Relaxed point defects in In2ZnSnN4 (I-42m)

Each is one defect in a periodic cell, named by the atoms that it adds and removes. Nearby atoms may have rearranged, and its site needn't be the most stable one. Unless it was free, the lattice is the bulk crystal's, which may come from another functional.

One N vacancy (In16N31Sn8Zn8, charge +1), loosely relaxed in r2SCAN:
63
Lattice="-9.7498 0 0 0 -9.7498 0 -4.8749 -4.8749 9.7858" pbc="T T T"
Zn -4.873 -9.742 0.003
Sn -2.438 -7.315 0.001
Sn -7.317 -2.432 0.005
Sn -7.33 -7.33 0.09
N -3.659 -8.53 1.152
N -6.07 -6.069 1.161
N -1.18 -6.124 1.155
N -8.534 -3.655 1.151
N -3.669 -3.666 1.162
N -6.123 -1.179 1.158
N -1.233 -1.23 1.151
In -7.313 -9.688 2.447
In -2.438 -9.738 2.442
In -9.674 -7.325 2.426
In -7.295 -4.852 2.449
In -2.419 -4.885 2.443
In -9.74 -2.435 2.441
In -4.88 -2.418 2.448
In -4.855 -7.296 2.453
N -3.64 -10.965 3.731
N -8.524 -10.936 3.712
N -10.93 -8.516 3.702
N -6.082 -8.507 3.746
N -8.505 -6.091 3.734
N -3.636 -6.09 3.746
N -10.966 -3.644 3.724
N -6.094 -3.633 3.745
Zn -7.306 -12.168 4.89
Sn -4.865 -9.755 4.889
Sn -9.745 -9.742 4.901
Zn -12.165 -7.301 4.878
Zn -7.301 -7.304 4.903
Sn -9.755 -4.872 4.877
Sn -4.863 -4.859 4.887
Zn -12.179 -2.433 4.879
N -10.97 -10.966 6.044
N -8.524 -8.519 6.048
N -3.622 -8.531 6.036
N -10.967 -6.087 6.044
N -6.085 -6.082 6.044
N -8.552 -3.636 6.037
N -3.641 -3.641 6.041
N -6.086 -10.97 6.051
In -4.855 -12.184 7.339
In -7.311 -9.753 7.333
In -9.753 -7.309 7.335
In -4.873 -7.334 7.307
In -12.181 -4.858 7.331
In -7.338 -4.872 7.305
In -9.77 -12.181 7.359
In -12.178 -9.758 7.356
N -6.092 -13.413 8.621
N -8.529 -10.965 8.634
N -10.967 -8.521 8.641
N -6.082 -8.54 8.63
N -13.411 -6.083 8.621
N -8.539 -6.082 8.631
N -10.993 -13.405 8.669
N -13.39 -10.99 8.664
Zn -5.091 -5.087 9.57
Zn -14.612 -9.753 9.782
Zn -9.749 -9.747 9.778
Sn -7.338 -7.339 9.771

One Zn vacancy (In16N32Sn8Zn7, charge -2), relaxed in r2SCAN:
63
Lattice="-9.7498 0 0 0 -9.7498 0 -4.8749 -4.8749 9.7858" pbc="T T T"
Sn -7.3 -7.302 0.013
Sn -2.443 -2.445 0.015
N -3.668 -8.516 1.155
N -8.426 -8.424 1.241
N -6.061 -6.059 1.155
N -1.229 -6.076 1.155
N -8.518 -3.667 1.154
N -3.687 -3.685 1.156
N -1.322 -1.319 1.244
N -6.077 -1.227 1.154
In -2.428 -9.755 2.418
In -7.318 -9.742 2.417
In -9.74 -7.317 2.418
In -4.88 -7.305 2.449
In -7.306 -4.88 2.449
In -2.44 -4.866 2.449
In -9.753 -2.426 2.417
In -4.866 -2.44 2.448
N -8.514 -10.98 3.733
N -3.659 -10.968 3.745
N -10.976 -8.519 3.731
N -6.087 -8.528 3.742
N -8.527 -6.087 3.745
N -10.967 -3.658 3.742
N -6.091 -3.655 3.75
N -3.653 -6.093 3.752
Zn -7.306 -12.188 4.903
Sn -9.745 -9.749 4.866
Sn -4.874 -9.748 4.89
Zn -12.184 -7.311 4.9
Zn -7.309 -7.311 4.879
Sn -9.748 -4.872 4.889
Sn -4.871 -4.873 4.914
Zn -2.432 -2.433 4.878
N -10.964 -10.965 6.032
N -6.091 -10.962 6.039
N -8.528 -8.53 6.032
N -3.655 -8.534 6.037
N -10.961 -6.09 6.038
N -8.533 -3.655 6.039
N -3.641 -3.641 6.049
N -6.102 -6.102 6.05
In -9.738 -12.181 7.332
In -7.314 -9.757 7.333
In -12.179 -9.739 7.331
In -9.755 -7.317 7.332
In -4.877 -12.194 7.364
In -4.866 -7.303 7.364
In -12.192 -4.878 7.363
In -7.301 -4.867 7.364
N -6.193 -13.302 8.537
N -13.302 -6.191 8.538
N -10.948 -13.394 8.627
N -13.391 -10.952 8.625
N -8.559 -10.937 8.627
N -10.934 -8.561 8.627
N -6.102 -8.546 8.628
N -8.542 -6.105 8.625
Sn -7.317 -12.178 9.764
Zn -14.62 -9.749 9.782
Zn -9.747 -9.748 9.783
Sn -12.176 -7.318 9.764
Zn -9.744 -4.874 9.782

One Zn vacancy (In16N32Sn8Zn7, charge -1, atomic moments summing to 0.7 μB), loosely relaxed in r2SCAN:
63
Lattice="-9.7498 0 0 0 -9.7498 0 -4.8749 -4.8749 9.7858" pbc="T T T"
N -3.671 -8.516 1.149
N -1.229 -6.074 1.148
N -8.515 -3.668 1.147
N -6.077 -1.23 1.147
N -6.062 -6.062 1.155
N -3.681 -3.681 1.154
N -8.37 -8.367 1.303
N -1.375 -1.372 1.301
In -7.291 -9.767 2.439
In -2.456 -9.73 2.442
In -9.764 -7.288 2.442
In -7.305 -4.873 2.449
In -9.727 -2.454 2.44
In -4.873 -2.441 2.449
In -4.873 -7.306 2.451
In -2.44 -4.873 2.45
N -8.514 -10.98 3.735
N -3.66 -10.976 3.744
N -10.976 -8.518 3.732
N -6.087 -8.524 3.741
N -8.519 -6.084 3.745
N -3.653 -6.093 3.748
N -10.972 -3.658 3.74
N -6.09 -3.656 3.746
Sn -9.746 -9.749 4.873
Sn -4.873 -9.749 4.895
Zn -12.188 -7.307 4.903
Zn -7.307 -7.309 4.885
Sn -9.748 -4.873 4.894
Sn -4.87 -4.874 4.912
Zn -7.303 -2.443 4.904
Zn -2.435 -2.436 4.885
N -10.968 -10.967 6.029
N -6.091 -10.967 6.036
N -8.528 -8.527 6.029
N -3.658 -8.531 6.033
N -10.965 -6.088 6.034
N -6.1 -6.1 6.048
N -8.53 -3.655 6.035
N -3.643 -3.644 6.048
In -9.737 -12.181 7.323
In -7.314 -9.759 7.323
In -12.179 -9.734 7.323
In -9.761 -7.317 7.323
In -4.882 -12.2 7.359
In -4.86 -7.297 7.359
In -12.199 -4.887 7.36
In -7.296 -4.863 7.358
N -10.948 -13.399 8.62
N -6.179 -13.317 8.556
N -13.396 -10.949 8.617
N -8.559 -10.936 8.622
N -10.931 -8.564 8.626
N -6.096 -8.548 8.619
N -13.32 -6.177 8.556
N -8.547 -6.098 8.616
Sn -12.157 -12.158 9.758
Sn -7.318 -12.177 9.759
Zn -14.619 -9.748 9.778
Zn -9.743 -9.75 9.768
Sn -12.176 -7.319 9.752
Sn -7.335 -7.336 9.754
Zn -9.746 -4.874 9.779

One Sn vacancy (In16N32Sn7Zn8, charge -4), loosely relaxed in r2SCAN:
63
Lattice="-9.7498 0 0 0 -9.7498 0 -4.8749 -4.8749 9.7858" pbc="T T T"
Zn -9.752 -9.753 0.032
N -3.659 -8.553 1.133
N -6.085 -6.086 1.149
N -1.202 -6.095 1.133
N -8.554 -3.661 1.129
N -3.666 -3.666 1.15
N -6.093 -1.201 1.127
N -8.524 -8.525 1.165
N -1.23 -1.23 1.167
In -4.85 -7.324 2.428
In -7.325 -4.853 2.427
In -2.428 -4.903 2.429
In -4.902 -2.427 2.427
In -7.372 -9.78 2.522
In -2.382 -9.73 2.521
In -9.775 -7.372 2.52
In -9.725 -2.384 2.522
N -8.409 -11.096 3.697
N -3.68 -10.991 3.724
N -6.07 -8.514 3.719
N -11.116 -8.388 3.685
N -8.513 -6.074 3.722
N -3.675 -6.078 3.727
N -10.99 -3.685 3.722
N -6.078 -3.676 3.721
Zn -12.192 -12.191 4.908
Sn -4.876 -9.751 4.888
Zn -7.314 -7.313 4.908
Zn -2.441 -7.313 4.88
Sn -9.752 -4.88 4.89
Sn -4.879 -4.876 4.886
Zn -7.319 -2.434 4.87
N -11.112 -11.098 6.08
N -6.075 -10.984 6.057
N -3.685 -8.515 6.061
N -8.407 -8.394 6.077
N -10.989 -6.07 6.063
N -6.076 -6.069 6.058
N -8.519 -3.679 6.057
N -3.686 -3.68 6.059
In -9.781 -12.125 7.252
In -12.134 -9.775 7.261
In -7.378 -9.72 7.253
In -9.726 -7.371 7.26
In -4.857 -12.176 7.352
In -4.903 -7.324 7.352
In -12.18 -4.851 7.352
In -7.328 -4.897 7.352
N -10.953 -13.407 8.649
N -6.086 -13.419 8.635
N -8.526 -10.976 8.612
N -6.095 -8.551 8.649
N -10.976 -8.527 8.618
N -13.419 -6.085 8.632
N -13.416 -10.95 8.651
N -8.555 -6.088 8.651
Sn -12.188 -12.184 9.781
Sn -7.313 -12.191 9.785
Zn -9.749 -9.752 9.751
Zn -4.881 -9.75 9.781
Sn -12.192 -7.312 9.783
Sn -7.318 -7.315 9.778
Zn -9.755 -4.873 9.78

One Sn vacancy (In16N32Sn7Zn8, charge -2, atomic moments summing to 1.4 μB), relaxed in r2SCAN:
63
Lattice="-9.7498 0 0 0 -9.7498 0 -4.8749 -4.8749 9.7858" pbc="T T T"
Zn -9.755 -9.75 0.024
Sn -2.431 -7.324 0.012
N -3.666 -8.557 1.129
N -6.09 -6.084 1.146
N -1.198 -6.088 1.129
N -8.554 -3.65 1.139
N -3.669 -3.662 1.146
N -6.104 -1.201 1.137
N -8.537 -8.518 1.158
N -1.237 -1.216 1.158
In -4.852 -7.32 2.423
In -7.325 -4.861 2.427
In -2.433 -4.9 2.423
In -4.893 -2.429 2.428
In -7.353 -9.74 2.483
In -2.386 -9.714 2.519
In -9.791 -7.369 2.518
In -9.765 -2.399 2.484
N -8.357 -11.146 3.656
N -3.676 -10.986 3.723
N -6.08 -8.514 3.72
N -11.076 -8.428 3.724
N -8.519 -6.08 3.722
N -3.679 -6.075 3.721
N -10.99 -3.674 3.721
N -6.09 -3.664 3.721
Sn -4.876 -9.75 4.881
Zn -7.297 -7.293 4.864
Zn -2.44 -7.314 4.859
Sn -9.754 -4.879 4.88
Sn -4.882 -4.872 4.878
Zn -7.292 -2.461 4.906
Zn -2.462 -2.458 4.866
N -3.686 -8.51 6.047
N -10.994 -6.068 6.048
N -6.09 -6.078 6.049
N -3.677 -3.664 6.05
N -6.075 -10.984 6.052
N -8.52 -3.679 6.052
N -11.153 -11.167 6.153
N -8.337 -8.351 6.15
In -9.735 -12.181 7.312
In -7.324 -9.768 7.312
In -12.172 -9.729 7.284
In -9.774 -7.332 7.285
In -4.894 -7.313 7.344
In -12.191 -4.86 7.344
In -4.864 -12.182 7.352
In -7.32 -4.89 7.352
N -10.968 -13.406 8.639
N -6.087 -13.417 8.632
N -8.527 -10.976 8.626
N -13.404 -10.942 8.629
N -10.974 -8.531 8.618
N -6.098 -8.536 8.638
N -13.421 -6.083 8.629
N -8.561 -6.099 8.629
Sn -12.193 -12.179 9.784
Zn -9.75 -9.752 9.764
Zn -4.882 -9.744 9.78
Sn -12.198 -7.307 9.78
Sn -7.324 -7.31 9.783
Zn -9.76 -4.873 9.78

One Sn vacancy (In16N32Sn7Zn8, charge -3, atomic moments summing to 0.7 μB), loosely relaxed in r2SCAN:
63
Lattice="-9.7498 0 0 0 -9.7498 0 -4.8749 -4.8749 9.7858" pbc="T T T"
Zn -9.75 -9.756 0.033
Sn -7.317 -7.311 0.005
Sn -2.432 -7.322 0.004
Sn -7.321 -2.432 0.009
Sn -2.442 -2.437 0.001
N -3.66 -8.553 1.131
N -6.088 -6.085 1.148
N -1.198 -6.096 1.13
N -8.558 -3.666 1.12
N -3.667 -3.663 1.149
N -6.09 -1.193 1.12
N -8.526 -8.527 1.163
N -1.227 -1.229 1.164
In -4.853 -7.323 2.426
In -2.428 -4.901 2.424
In -7.327 -4.847 2.425
In -4.908 -2.425 2.423
In -7.379 -9.789 2.517
In -2.378 -9.726 2.516
In -9.78 -7.38 2.519
In -9.716 -2.379 2.514
N -8.416 -11.094 3.705
N -3.68 -10.987 3.719
N -6.08 -8.516 3.713
N -11.095 -8.413 3.709
N -8.516 -6.077 3.717
N -3.67 -6.081 3.723
N -10.988 -3.677 3.715
N -6.079 -3.674 3.723
Sn -4.883 -9.751 4.878
Zn -7.306 -7.304 4.874
Zn -2.438 -7.316 4.87
Sn -9.751 -4.876 4.877
Sn -4.876 -4.876 4.872
Zn -2.453 -2.451 4.87
Zn -7.318 -2.436 4.868
N -6.083 -6.079 6.049
N -8.516 -3.68 6.049
N -11.16 -11.146 6.143
N -6.077 -10.987 6.05
N -3.689 -8.515 6.051
N -8.365 -8.348 6.138
N -10.989 -6.066 6.053
N -3.673 -3.669 6.052
In -9.744 -12.161 7.285
In -4.867 -12.183 7.347
In -7.346 -9.75 7.282
In -12.172 -9.739 7.292
In -9.755 -7.332 7.29
In -4.896 -7.319 7.35
In -12.184 -4.86 7.35
In -7.32 -4.889 7.347
N -10.959 -13.4 8.636
N -6.083 -13.421 8.634
N -13.412 -10.959 8.636
N -8.527 -10.974 8.619
N -10.975 -8.526 8.62
N -6.1 -8.546 8.638
N -13.418 -6.086 8.63
N -8.545 -6.087 8.64
Zn -9.753 -14.618 9.775
Zn -4.883 -9.752 9.775
Zn -9.75 -9.75 9.761

One Sn vacancy (In16N32Sn7Zn8, charge -1, atomic moments summing to 2.1 μB), relaxed in r2SCAN:
63
Lattice="-9.7498 0 0 0 -9.7498 0 -4.8749 -4.8749 9.7858" pbc="T T T"
Zn -9.751 -9.754 0.013
N -3.66 -8.545 1.141
N -6.088 -6.086 1.149
N -1.21 -6.093 1.14
N -8.548 -3.655 1.149
N -3.667 -3.665 1.149
N -6.1 -1.207 1.149
N -8.529 -8.529 1.152
N -1.224 -1.225 1.155
In -4.861 -7.312 2.43
In -7.312 -4.863 2.435
In -2.44 -4.892 2.431
In -4.89 -2.441 2.435
In -2.444 -9.783 2.456
In -7.326 -9.73 2.477
In -9.721 -7.309 2.453
In -9.774 -2.429 2.479
N -8.352 -11.152 3.635
N -11.201 -8.301 3.588
N -3.672 -10.99 3.734
N -6.073 -8.515 3.729
N -8.514 -6.083 3.732
N -3.674 -6.08 3.731
N -10.989 -3.682 3.73
N -6.087 -3.667 3.731
Sn -4.873 -9.751 4.893
Zn -7.295 -7.305 4.875
Zn -2.482 -7.272 4.925
Sn -9.753 -4.882 4.893
Sn -4.88 -4.875 4.894
Zn -7.291 -2.463 4.914
Zn -2.45 -2.461 4.877
N -11.137 -11.134 6.128
N -6.076 -10.983 6.053
N -3.675 -8.516 6.057
N -8.372 -8.368 6.126
N -10.988 -6.08 6.057
N -6.091 -6.088 6.054
N -8.521 -3.678 6.053
N -3.668 -3.665 6.055
In -9.743 -12.168 7.3
In -7.336 -9.76 7.3
In -12.165 -9.74 7.303
In -9.763 -7.338 7.305
In -4.863 -12.183 7.352
In -4.892 -7.317 7.353
In -12.186 -4.862 7.354
In -7.321 -4.891 7.352
N -10.955 -13.41 8.64
N -6.086 -13.419 8.634
N -8.529 -10.974 8.623
N -13.408 -10.949 8.639
N -10.971 -8.533 8.631
N -6.095 -8.548 8.64
N -13.418 -6.086 8.634
N -8.555 -6.095 8.64
Sn -12.179 -12.18 9.776
Sn -7.31 -12.195 9.782
Zn -9.748 -9.754 9.766
Zn -4.877 -9.745 9.781
Sn -12.195 -7.309 9.784
Sn -7.322 -7.323 9.776
Zn -9.759 -4.877 9.783

One In vacancy (In15N32Sn8Zn8, charge -3), loosely relaxed in r2SCAN:
63
Lattice="-9.7498 0 0 0 -9.7498 0 -4.8749 -4.8749 9.7858" pbc="T T T"
Zn -9.734 -9.737 0.007
Zn -4.88 -9.731 0.005
Sn -7.369 -7.335 0.031
Sn -2.372 -7.289 0.034
Zn -9.751 -4.89 0.008
Zn -4.862 -4.895 0.007
Sn -7.297 -2.431 0.008
Sn -2.444 -2.447 0.01
N -8.541 -8.586 1.072
N -3.645 -8.532 1.143
N -6.1 -6.092 1.143
N -1.209 -6.027 1.071
N -8.523 -3.648 1.147
N -1.219 -1.228 1.149
N -3.656 -3.668 1.169
N -6.091 -1.204 1.166
In -7.388 -9.673 2.423
In -4.871 -7.311 2.43
In -2.362 -4.951 2.424
In -4.874 -2.435 2.44
In -2.364 -9.681 2.461
In -7.382 -4.946 2.461
In -9.747 -2.441 2.454
N -8.529 -10.96 3.743
N -3.643 -10.975 3.72
N -6.086 -8.532 3.735
N -3.66 -6.091 3.739
N -10.968 -3.667 3.744
N -6.105 -3.647 3.717
N -11.034 -8.524 3.807
N -8.461 -6.099 3.811
Sn -9.774 -9.688 4.848
Sn -9.719 -4.935 4.85
Sn -4.867 -9.761 4.873
Zn -12.172 -7.323 4.874
Zn -7.323 -7.305 4.875
Sn -4.881 -4.862 4.872
Zn -12.166 -2.431 4.879
Zn -7.33 -2.443 4.879
N -10.956 -10.974 6.044
N -6.096 -10.977 6.04
N -8.542 -3.647 6.047
N -3.652 -3.646 6.04
N -8.514 -8.539 6.062
N -3.679 -8.541 6.059
N -10.98 -6.085 6.061
N -6.071 -6.081 6.058
In -9.749 -12.185 7.335
In -4.873 -12.187 7.346
In -12.171 -9.753 7.321
In -7.314 -9.764 7.349
In -9.746 -7.313 7.325
In -4.874 -7.312 7.334
In -12.179 -4.86 7.346
In -7.324 -4.869 7.324
N -10.957 -13.395 8.626
N -6.096 -13.424 8.611
N -13.395 -10.952 8.606
N -8.534 -10.982 8.627
N -10.952 -8.537 8.633
N -6.097 -8.515 8.616
N -13.392 -6.115 8.61
N -8.538 -6.091 8.632

One In vacancy (In15N32Sn8Zn8, charge -1, atomic moments summing to 1.4 μB), loosely relaxed in r2SCAN:
63
Lattice="-9.7498 0 0 0 -9.7498 0 -4.8749 -4.8749 9.7858" pbc="T T T"
Zn -4.873 -9.732 0.002
Sn -2.377 -7.28 0.028
Zn -4.857 -4.886 0.002
Zn -0.016 -4.893 0.012
Sn -7.304 -2.435 0.005
Sn -2.449 -2.447 0.004
N -8.464 -8.67 1.009
N -3.65 -8.521 1.137
N -1.175 -6.072 1.098
N -8.535 -3.647 1.146
N -1.223 -1.221 1.15
N -6.1 -6.086 1.153
N -3.658 -3.666 1.167
N -6.095 -1.199 1.159
In -2.392 -9.692 2.427
In -4.862 -7.307 2.433
In -2.364 -4.956 2.402
In -7.369 -4.912 2.436
In -9.759 -2.443 2.447
In -4.868 -2.436 2.439
In -7.324 -9.732 2.475
N -8.536 -10.97 3.742
N -3.632 -10.96 3.719
N -6.08 -8.525 3.739
N -3.657 -6.085 3.734
N -10.978 -3.669 3.729
N -6.119 -3.649 3.718
N -11.055 -8.555 3.851
N -8.423 -6.084 3.855
Sn -4.863 -9.757 4.882
Sn -9.734 -9.725 4.893
Zn -7.293 -7.336 4.912
Zn -2.442 -7.286 4.888
Sn -9.768 -4.911 4.87
Sn -4.878 -4.862 4.869
Zn -12.174 -2.435 4.871
Zn -7.328 -2.444 4.888
N -10.968 -10.971 6.037
N -6.099 -10.971 6.034
N -3.66 -8.519 6.046
N -6.083 -6.078 6.047
N -8.554 -3.662 6.036
N -3.655 -3.642 6.03
N -8.511 -8.534 6.071
N -10.984 -6.094 6.065
In -9.752 -12.184 7.337
In -4.88 -12.188 7.331
In -12.175 -9.74 7.322
In -9.746 -7.313 7.339
In -4.879 -7.303 7.338
In -12.19 -4.859 7.334
In -7.327 -4.87 7.328
In -7.306 -9.763 7.36
N -10.98 -13.399 8.636
N -6.1 -13.416 8.605
N -8.539 -10.982 8.623
N -13.412 -10.942 8.596
N -10.96 -8.535 8.636
N -6.09 -8.511 8.619
N -13.4 -6.087 8.628
N -8.541 -6.085 8.634
Sn -12.206 -12.141 9.769
Zn -4.915 -4.888 9.759

One In vacancy (In15N32Sn8Zn8, charge -2, atomic moments summing to 0.7 μB), loosely relaxed in r2SCAN:
63
Lattice="-9.7498 0 0 0 -9.7498 0 -4.8749 -4.8749 9.7858" pbc="T T T"
Zn -9.732 -9.727 0.007
Zn -4.881 -9.731 0.001
Sn -7.378 -7.345 0.03
Sn -2.365 -7.284 0.031
Zn -4.862 -4.898 0
Zn -0.007 -4.9 0.008
Sn -7.302 -2.429 0.001
Sn -2.442 -2.447 0.004
N -8.556 -8.571 1.095
N -3.643 -8.526 1.138
N -6.102 -6.099 1.137
N -1.196 -6.043 1.092
N -8.53 -3.65 1.144
N -1.217 -1.222 1.145
N -3.658 -3.668 1.162
N -6.09 -1.207 1.16
In -7.38 -9.677 2.408
In -2.368 -9.683 2.43
In -4.873 -7.313 2.425
In -7.373 -4.939 2.424
In -2.371 -4.946 2.411
In -9.749 -2.437 2.444
In -4.873 -2.435 2.429
N -8.524 -10.962 3.732
N -3.628 -10.965 3.712
N -6.085 -8.537 3.728
N -3.663 -6.089 3.733
N -10.972 -3.663 3.732
N -6.117 -3.659 3.71
N -11.062 -8.543 3.862
N -8.424 -6.068 3.873
Sn -4.867 -9.761 4.87
Sn -9.736 -9.716 4.874
Zn -7.295 -7.337 4.898
Zn -2.448 -7.291 4.899
Sn -9.763 -4.903 4.881
Sn -4.879 -4.863 4.872
Zn -12.17 -2.432 4.875
Zn -7.325 -2.441 4.873
N -10.958 -10.97 6.034
N -6.093 -10.979 6.031
N -3.67 -8.54 6.048
N -6.081 -6.082 6.047
N -8.537 -3.651 6.035
N -3.653 -3.645 6.032
N -8.51 -8.537 6.069
N -10.985 -6.088 6.07
In -9.748 -12.186 7.338
In -4.872 -12.188 7.342
In -12.175 -9.754 7.328
In -9.747 -7.314 7.338
In -4.874 -7.313 7.332
In -7.321 -4.869 7.33
In -7.303 -9.768 7.354
In -12.19 -4.857 7.354
N -10.96 -13.393 8.622
N -6.094 -13.423 8.608
N -13.397 -10.955 8.605
N -8.529 -10.984 8.622
N -10.956 -8.54 8.632
N -6.091 -8.517 8.616
N -13.402 -6.112 8.61
N -8.536 -6.089 8.631

One interstitial N atom (In16N33Sn8Zn8, charge +1, atomic moments summing to 1.5 μB), loosely relaxed in r2SCAN:
65
Lattice="-9.7498 0 0 0 -9.7498 0 -4.8749 -4.8749 9.7858" pbc="T T T"
Zn -0.031 -9.744 0.005
Sn -7.346 -7.315 0
N -3.717 -8.542 1.148
N -1.327 -6.165 1.141
N -6.096 -6.113 1.145
N -1.293 -1.173 1.139
N -8.564 -8.538 1.152
N -9.289 -3.838 1.233
N -3.693 -3.66 1.151
N -6.034 -1.145 1.171
N -8.039 -3.514 1.26
In -7.349 -9.759 2.446
In -9.789 -7.312 2.423
In -2.484 -4.9 2.432
In -2.508 -9.711 2.453
In -4.895 -7.344 2.457
In -4.877 -2.435 2.463
In -7.16 -5.007 2.607
In -10.024 -2.296 2.619
N -8.576 -10.98 3.741
N -11.008 -8.515 3.73
N -6.136 -8.539 3.741
N -8.569 -6.106 3.738
N -3.68 -6.117 3.744
N -3.676 -10.961 3.758
N -11.096 -3.675 3.802
N -6.067 -3.644 3.793
Zn -2.511 -12.171 4.939
Sn -9.799 -9.729 4.893
Sn -4.911 -9.749 4.905
Zn -7.328 -7.331 4.895
Zn -2.467 -7.317 4.899
Sn -9.791 -4.871 4.885
Sn -4.858 -4.892 4.927
Zn -7.343 -2.448 4.89
N -11.014 -10.956 6.046
N -6.137 -10.979 6.041
N -8.551 -8.529 6.01
N -11.004 -6.095 6.041
N -6.116 -6.108 6.044
N -8.564 -3.654 6.029
N -3.685 -8.525 6.052
N -3.687 -3.643 6.076
In -9.792 -12.191 7.314
In -4.926 -12.198 7.337
In -7.383 -9.774 7.299
In -12.222 -9.739 7.344
In -9.732 -7.3 7.28
In -4.905 -7.328 7.347
In -12.204 -4.851 7.319
In -7.337 -4.879 7.311
N -10.996 -13.402 8.628
N -6.125 -13.431 8.625
N -13.451 -10.963 8.63
N -8.584 -10.978 8.612
N -10.93 -8.534 8.586
N -6.178 -8.541 8.583
N -13.431 -6.081 8.629
N -8.565 -6.08 8.611
Zn -5.151 -9.951 9.6
Sn -11.992 -7.136 9.645
Zn -9.745 -14.588 9.761
Sn -7.392 -12.236 9.752
Zn -9.765 -9.758 9.778
Sn -7.361 -7.312 9.772

One interstitial N atom (In16N33Sn8Zn8, charge +3), loosely relaxed in r2SCAN:
65
Lattice="-9.7498 0 0 0 -9.7498 0 -4.8749 -4.8749 9.7858" pbc="T T T"
Sn -2.396 -7.294 0.012
Zn -9.739 -4.88 0.02
Sn -7.279 -2.41 0.006
Zn -4.844 -0.027 0.014
N -3.624 -8.546 1.147
N -8.532 -3.631 1.149
N -8.562 -8.594 1.22
N -6.057 -6.487 1.15
N -1.184 -6.084 1.169
N -5.935 -5.349 1.16
N -3.576 -3.603 1.151
N -6.063 -1.209 1.168
N -1.184 -1.196 1.15
In -2.393 -4.856 2.442
In -4.82 -2.41 2.439
In -7.271 -9.78 2.487
In -2.369 -9.78 2.469
In -9.745 -7.297 2.478
In -9.774 -2.383 2.47
In -4.569 -7.572 2.746
In -7.56 -4.544 2.771
N -3.612 -10.973 3.75
N -10.953 -3.64 3.746
N -8.508 -10.978 3.759
N -6.076 -8.561 3.799
N -10.946 -8.528 3.753
N -8.52 -6.095 3.786
N -3.583 -6.062 3.778
N -6.025 -3.589 3.788
Zn -12.155 -12.184 4.909
Sn -4.828 -9.807 4.947
Sn -9.725 -9.747 4.911
Zn -12.125 -7.348 4.929
Zn -7.277 -7.308 4.923
Sn -9.777 -4.857 4.936
Sn -4.847 -4.876 4.918
Zn -7.321 -12.139 4.953
N -8.497 -8.522 6.047
N -10.95 -6.125 6.043
N -10.95 -10.97 6.057
N -6.101 -10.976 6.058
N -3.625 -8.539 6.06
N -6.071 -6.092 6.053
N -8.515 -3.648 6.057
N -3.627 -3.643 6.052
In -9.733 -12.173 7.338
In -4.912 -12.21 7.294
In -12.151 -9.759 7.342
In -7.262 -9.721 7.326
In -9.69 -7.278 7.311
In -4.849 -7.319 7.334
In -12.191 -4.944 7.272
In -7.291 -4.87 7.336
N -10.934 -13.471 8.604
N -6.069 -13.408 8.648
N -13.414 -10.975 8.628
N -8.504 -10.954 8.63
N -10.936 -8.509 8.618
N -6.042 -8.539 8.641
N -13.391 -6.084 8.64
N -8.508 -6.076 8.635
Sn -12.467 -12.525 9.53
Zn -9.406 -9.425 9.489
Sn -7.238 -7.27 9.756
Zn -4.905 -4.923 9.765

One interstitial N atom (In16N33Sn8Zn8, charge -1), loosely relaxed in r2SCAN:
65
Lattice="-9.7498 0 0 0 -9.7498 0 -4.8749 -4.8749 9.7858" pbc="T T T"
N -3.658 -8.531 1.146
N -1.213 -6.087 1.145
N -5.96 -5.965 1.126
N -8.531 -3.655 1.144
N -1.303 -1.302 1.143
N -6.089 -1.21 1.144
N -3.663 -3.664 1.16
N -9.089 -9.056 1.441
N -7.971 -8.002 1.486
In -2.403 -9.74 2.429
In -4.919 -7.329 2.43
In -7.33 -4.929 2.422
In -2.445 -4.879 2.443
In -9.737 -2.402 2.43
In -4.878 -2.445 2.439
In -7.301 -9.803 2.507
In -9.817 -7.312 2.507
N -3.64 -10.98 3.719
N -3.669 -6.104 3.727
N -6.108 -3.67 3.717
N -10.975 -3.643 3.719
N -8.52 -11.04 3.821
N -6.062 -8.556 3.786
N -11.054 -8.521 3.831
N -8.556 -6.078 3.777
Sn -9.759 -9.757 4.871
Sn -4.837 -9.77 4.898
Zn -7.317 -7.323 4.862
Zn -2.483 -7.288 4.919
Sn -4.884 -4.878 4.876
Sn -9.76 -4.843 4.894
Zn -7.284 -2.473 4.907
Zn -2.433 -2.438 4.874
N -10.976 -10.974 6.043
N -6.067 -10.993 6.041
N -8.531 -8.533 6.029
N -10.989 -6.072 6.037
N -6.106 -6.102 6.029
N -8.512 -3.657 6.043
N -3.657 -3.652 6.028
N -3.666 -8.524 6.055
In -9.705 -12.168 7.294
In -4.856 -12.197 7.346
In -7.296 -9.76 7.296
In -12.164 -9.711 7.305
In -9.758 -7.301 7.296
In -4.897 -7.327 7.319
In -12.192 -4.858 7.332
In -7.328 -4.895 7.319
N -10.915 -13.399 8.572
N -6.113 -13.421 8.59
N -8.506 -10.958 8.609
N -13.391 -10.922 8.582
N -6.097 -8.554 8.617
N -10.954 -8.508 8.615
N -13.413 -6.109 8.581
N -8.552 -6.102 8.613
Sn -12.019 -12.032 9.69
Zn -9.689 -9.694 9.748
Zn -5.001 -5.004 9.695
Zn -9.75 -14.617 9.777
Sn -7.299 -12.195 9.778
Zn -14.611 -9.754 9.78
Sn -7.351 -7.353 9.759
Sn -12.194 -7.298 9.776
